Relaxed structures: Mo(110) on TiO2-ended BaTiO3(001) (cubic perovskite structure)

The metal film is strained to fit the substrate, and the learned potential PET-MAD placed it. DFT then relaxed the substrate's upper half and the film's two nearest planes, with the rest of the film rigid.

The substrate's slab alone (12 Ba, 36 O and 12 Ti atoms), relaxed in r2SCAN+rVV10:
60
Lattice="7.9648 0 0 0 7.9648 0 0 0 29.8478" pbc="T T F"
Ba 0.006 0.007 5.522
Ba 3.989 0.007 5.522
O 1.987 1.987 5.5
O 5.97 1.987 5.5
Ba 0.006 3.989 5.522
Ba 3.989 3.989 5.522
O 1.987 5.97 5.5
O 5.97 5.97 5.5
Ti 2.004 2.006 7.387
O 3.975 1.987 7.413
Ti 5.987 2.006 7.387
O 7.957 1.987 7.413
O 1.987 3.974 7.413
O 5.97 3.974 7.413
Ti 2.004 5.988 7.387
O 3.975 5.969 7.413
Ti 5.987 5.988 7.387
O 7.957 5.969 7.413
O 1.987 7.957 7.413
O 5.97 7.957 7.413
Ba 0 0 9.457
Ba 3.982 0 9.457
O 1.991 1.991 9.457
O 5.974 1.991 9.457
Ba 0 3.982 9.457
Ba 3.982 3.982 9.457
O 1.991 5.974 9.457
O 5.974 5.974 9.457
O 2.017 0.035 11.434
Ti 1.921 1.923 11.41
O 0.053 1.989 11.435
O 4.035 1.993 11.433
Ti 5.905 2.057 11.409
O 6.002 3.948 11.434
O 2.018 4.018 11.434
Ti 1.927 5.904 11.41
O 0.046 5.972 11.436
O 4.028 5.974 11.434
Ti 5.912 6.038 11.41
O 6.003 7.932 11.433
O 2.003 1.998 13.442
O 5.984 1.982 13.443
O 2.004 5.98 13.444
O 5.985 5.966 13.443
Ba 3.978 0.003 13.525
Ba 3.977 3.984 13.507
Ba 7.96 3.978 13.537
Ba 7.96 7.962 13.512
Ti 6.075 1.885 15.315
Ti 2.097 2.093 15.315
Ti 5.873 5.87 15.313
Ti 1.895 6.077 15.314
O 5.974 0.058 15.437
O 3.923 1.986 15.439
O 7.902 1.991 15.438
O 1.993 3.917 15.434
O 5.978 4.045 15.433
O 0.07 5.97 15.437
O 4.048 5.978 15.437
O 1.996 7.906 15.437

The substrate's slab alone (12 Ba, 36 O and 12 Ti atoms), relaxed in r2SCAN+rVV10:
60
Lattice="7.9648 0 0 0 7.9648 0 0 0 29.8478" pbc="T T F"
Ba 0.006 0.007 5.522
Ba 3.989 0.007 5.522
O 1.987 1.987 5.5
O 5.97 1.987 5.5
Ba 0.006 3.989 5.522
Ba 3.989 3.989 5.522
O 1.987 5.97 5.5
O 5.97 5.97 5.5
Ti 2.004 2.006 7.387
O 3.975 1.987 7.413
Ti 5.987 2.006 7.387
O 7.957 1.987 7.413
O 1.987 3.974 7.413
O 5.97 3.974 7.413
Ti 2.004 5.988 7.387
O 3.975 5.969 7.413
Ti 5.987 5.988 7.387
O 7.957 5.969 7.413
O 1.987 7.957 7.413
O 5.97 7.957 7.413
Ba 0 0 9.457
Ba 3.982 0 9.457
O 1.991 1.991 9.457
O 5.974 1.991 9.457
Ba 0 3.982 9.457
Ba 3.982 3.982 9.457
O 1.991 5.974 9.457
O 5.974 5.974 9.457
O 1.989 0.005 11.428
O 5.972 0.005 11.428
Ti 1.998 1.983 11.404
O 3.977 1.992 11.428
Ti 5.981 1.983 11.404
O 7.96 1.992 11.428
O 1.989 3.987 11.428
O 5.972 3.987 11.428
Ti 1.998 5.966 11.404
O 3.977 5.975 11.428
Ti 5.981 5.966 11.404
O 7.96 5.975 11.428
O 1.979 2.003 13.434
O 5.961 2.003 13.434
O 1.979 5.985 13.434
O 5.961 5.985 13.434
Ba 0.011 3.971 13.506
Ba 3.993 3.971 13.506
Ba 0.011 7.953 13.506
Ba 3.993 7.953 13.506
Ti 2.068 1.913 15.31
Ti 6.051 1.913 15.31
Ti 2.068 5.895 15.31
Ti 6.051 5.895 15.31
O 1.931 0.099 15.435
O 5.913 0.099 15.435
O 3.882 2.05 15.435
O 7.865 2.05 15.435
O 1.931 4.081 15.435
O 5.913 4.081 15.435
O 3.882 6.033 15.435
O 7.865 6.033 15.435

The strained film alone (36 Mo atoms), relaxed in r2SCAN+rVV10:
36
Lattice="7.9648 0 0 0 7.9648 0 0 0 29.8478" pbc="T T F"
Mo 0.851 0.501 17.778
Mo 3.506 1.386 17.778
Mo 6.161 2.271 17.778
Mo 0.851 3.156 17.778
Mo 3.506 4.041 17.778
Mo 6.161 4.926 17.778
Mo 0.851 5.811 17.778
Mo 3.506 6.696 17.778
Mo 6.161 7.581 17.778
Mo 4.833 0.503 19.908
Mo 7.487 1.388 19.908
Mo 2.178 2.273 19.908
Mo 4.833 3.158 19.908
Mo 7.487 4.043 19.908
Mo 2.178 4.928 19.908
Mo 4.833 5.813 19.908
Mo 7.487 6.698 19.908
Mo 2.178 7.583 19.908
Mo 0.849 0.5 22.15
Mo 3.504 1.385 22.15
Mo 6.159 2.27 22.15
Mo 0.849 3.155 22.15
Mo 3.504 4.04 22.15
Mo 6.159 4.925 22.15
Mo 0.849 5.81 22.15
Mo 3.504 6.695 22.15
Mo 6.159 7.58 22.15
Mo 4.832 0.5 24.372
Mo 7.487 1.385 24.372
Mo 2.177 2.27 24.372
Mo 4.832 3.155 24.372
Mo 7.487 4.04 24.372
Mo 2.177 4.925 24.372
Mo 4.832 5.81 24.372
Mo 7.487 6.695 24.372
Mo 2.177 7.58 24.372
